Relaxed structures: Cr6AlP

In Cr6AlP, one P atom in 4 was replaced by Cl, Se or Bi. All runs used one cell of 32 atoms, in which the atoms and the lattice relaxed.

Cr6AlP (Pm-3), relaxed in MS-PBEl (VASP):
{"group": "Pm-3", "cell": {"a": 4.484}, "sites": [["Al", "1a", 0, 0, 0], ["Cr", "6f", 0, 0.5, 0.258], ["P", "1b", 0.5, 0.5, 0.5]]}

Cr6AlP (Pm-3), relaxed in r2SCAN+SOC (our DFT code):
{"group": "Pm-3", "cell": {"a": 4.492}, "sites": [["Al", "1a", 0, 0, 0], ["Cr", "6f", 0, 0.5, 0.2576], ["P", "1b", 0.5, 0.5, 0.5]]}

Cl substituting for P in Cr6AlP (Pm-3), 1 in 4, relaxed in r2SCAN (our DFT code):
{"group": "Im-3", "cell": {"a": 9.004}, "sites": [["Al", "8c", 0.25, 0.25, 0.25], ["Cl", "2a", 0, 0, 0], ["Cr", "24g", 0, 0.1228, 0.2544], ["Cr", "24g", 0, 0.3781, 0.2506], ["P", "6b", 0, 0, 0.5]]}

Cl substituting for P in Cr6AlP (Pm-3), 1 in 4, relaxed in PBEsol (our DFT code):
{"group": "Im-3", "cell": {"a": 8.968}, "sites": [["Al", "8c", 0.25, 0.25, 0.25], ["Cl", "2a", 0, 0, 0], ["Cr", "24g", 0, 0.1222, 0.254], ["Cr", "24g", 0, 0.3785, 0.2503], ["P", "6b", 0, 0, 0.5]]}

Cl substituting for P in Cr6AlP (Pm-3), 1 in 4, relaxed in MS-PBEl (VASP):
{"group": "Im-3", "cell": {"a": 8.99}, "sites": [["Al", "8c", 0.25, 0.25, 0.25], ["Cl", "2a", 0, 0, 0], ["Cr", "24g", 0, 0.1231, 0.2546], ["Cr", "24g", 0, 0.3782, 0.2505], ["P", "6b", 0, 0, 0.5]]}

Cl substituting for P in Cr6AlP (Pm-3), 1 in 4, relaxed in r2SCAN+SOC (our DFT code):
{"group": "Im-3", "cell": {"a": 9.004}, "sites": [["Al", "8c", 0.25, 0.25, 0.25], ["Cl", "2a", 0, 0, 0], ["Cr", "24g", 0, 0.1227, 0.2544], ["Cr", "24g", 0, 0.3782, 0.2506], ["P", "6b", 0, 0, 0.5]]}

Cl substituting for P in Cr6AlP (Pm-3), 1 in 4, relaxed in HSE06 (our DFT code):
{"group": "Im-3", "cell": {"a": 8.926}, "sites": [["Al", "8c", 0.25, 0.25, 0.25], ["Cl", "2a", 0, 0, 0], ["Cr", "24g", 0, 0.1232, 0.2528], ["Cr", "24g", 0, 0.3778, 0.2513], ["P", "6b", 0, 0, 0.5]]}

Se substituting for P in Cr6AlP (Pm-3), 1 in 4, relaxed in r2SCAN (our DFT code):
{"group": "Im-3", "cell": {"a": 9.016}, "sites": [["Al", "8c", 0.25, 0.25, 0.25], ["Cr", "24g", 0, 0.1232, 0.2547], ["Cr", "24g", 0, 0.3783, 0.2504], ["P", "6b", 0, 0, 0.5], ["Se", "2a", 0, 0, 0]]}

Se substituting for P in Cr6AlP (Pm-3), 1 in 4, relaxed in PBEsol (our DFT code):
{"group": "Im-3", "cell": {"a": 8.98}, "sites": [["Al", "8c", 0.25, 0.25, 0.25], ["Cr", "24g", 0, 0.1227, 0.2545], ["Cr", "24g", 0, 0.3786, 0.2504], ["P", "6b", 0, 0, 0.5], ["Se", "2a", 0, 0, 0]]}

Se substituting for P in Cr6AlP (Pm-3), 1 in 4, relaxed in MS-PBEl (VASP):
{"group": "Im-3", "cell": {"a": 8.998}, "sites": [["Al", "8c", 0.25, 0.25, 0.25], ["Cr", "24g", 0, 0.1232, 0.2545], ["Cr", "24g", 0, 0.3784, 0.2504], ["P", "6b", 0, 0, 0.5], ["Se", "2a", 0, 0, 0]]}

Se substituting for P in Cr6AlP (Pm-3), 1 in 4, relaxed in r2SCAN+SOC (our DFT code):
{"group": "Im-3", "cell": {"a": 9.015}, "sites": [["Al", "8c", 0.25, 0.25, 0.25], ["Cr", "24g", 0, 0.1231, 0.2547], ["Cr", "24g", 0, 0.3784, 0.2505], ["P", "6b", 0, 0, 0.5], ["Se", "2a", 0, 0, 0]]}

Se substituting for P in Cr6AlP (Pm-3), 1 in 4, relaxed in HSE06 (our DFT code):
{"group": "Im-3", "cell": {"a": 8.941}, "sites": [["Al", "8c", 0.25, 0.25, 0.25], ["Cr", "24g", 0, 0.1236, 0.2542], ["Cr", "24g", 0, 0.3779, 0.2505], ["P", "6b", 0, 0, 0.5], ["Se", "2a", 0, 0, 0]]}

Bi substituting for P in Cr6AlP (Pm-3), 1 in 4, relaxed in r2SCAN (our DFT code):
{"group": "Im-3", "cell": {"a": 9.1}, "sites": [["Al", "8c", 0.25, 0.25, 0.25], ["Bi", "2a", 0, 0, 0], ["Cr", "24g", 0, 0.1273, 0.2651], ["Cr", "24g", 0, 0.3774, 0.251], ["P", "6b", 0, 0, 0.5]]}

Bi substituting for P in Cr6AlP (Pm-3), 1 in 4, relaxed in PBEsol (our DFT code):
{"group": "Im-3", "cell": {"a": 9.063}, "sites": [["Al", "8c", 0.25, 0.25, 0.25], ["Bi", "2a", 0, 0, 0], ["Cr", "24g", 0, 0.1268, 0.2648], ["Cr", "24g", 0, 0.3777, 0.2509], ["P", "6b", 0, 0, 0.5]]}

Bi substituting for P in Cr6AlP (Pm-3), 1 in 4, relaxed in MS-PBEl (VASP):
{"group": "Im-3", "cell": {"a": 9.085}, "sites": [["Al", "8c", 0.25, 0.25, 0.25], ["Bi", "2a", 0, 0, 0], ["Cr", "24g", 0, 0.1275, 0.2653], ["Cr", "24g", 0, 0.3774, 0.2512], ["P", "6b", 0, 0, 0.5]]}

Bi substituting for P in Cr6AlP (Pm-3), 1 in 4, relaxed in r2SCAN+SOC (our DFT code):
{"group": "Im-3", "cell": {"a": 9.099}, "sites": [["Al", "8c", 0.25, 0.25, 0.25], ["Bi", "2a", 0, 0, 0], ["Cr", "24g", 0, 0.1272, 0.265], ["Cr", "24g", 0, 0.3774, 0.251], ["P", "6b", 0, 0, 0.5]]}

Bi substituting for P in Cr6AlP (Pm-3), 1 in 4, relaxed in HSE06 (our DFT code):
{"group": "Im-3", "cell": {"a": 9.03}, "sites": [["Al", "8c", 0.25, 0.25, 0.25], ["Bi", "2a", 0, 0, 0], ["Cr", "24g", 0, 0.128, 0.2657], ["Cr", "24g", 0, 0.3771, 0.2514], ["P", "6b", 0, 0, 0.5]]}
